Relaxed crystal structures

Ca2RuO4 (Pbca), relaxed in r2SCAN+rVV10:
{"group": "Pbca", "cell": {"a": 5.341, "b": 5.4, "c": 12.065}, "sites": [["Ca", "8c", 0.0099, 0.0454, 0.3488], ["Ru", "4a", 0, 0, 0], ["O", "8c", 0.057, 0.0157, 0.8337], ["O", "8c", 0.1958, 0.1977, 0.5221]]}

Gd3CuO6 (P-1), relaxed in r2SCAN+rVV10:
{"group": "P-1", "cell": {"a": 3.681, "b": 5.436, "c": 6.766, "alpha": 91.63, "beta": 102.83, "gamma": 91.02}, "sites": [["Gd", "1a", 0, 0, 0], ["Gd", "2i", 0.3892, 0.4733, 0.7271], ["Cu", "1b", 0, 0, 0.5], ["O", "2i", 0.1276, 0.7927, 0.3104], ["O", "2i", 0.1425, 0.2751, 0.3742], ["O", "2i", 0.4875, 0.7441, 0.9863]]}

Gd3CuO6 (Ia-3), relaxed in r2SCAN+rVV10:
{"group": "Ia-3", "cell": {"a": 10.416}, "sites": [["Cu", "8b", 0.25, 0.25, 0.25], ["Gd", "24d", 0.9637, 0, 0.25], ["O", "48e", 0.3828, 0.1613, 0.3753]]}
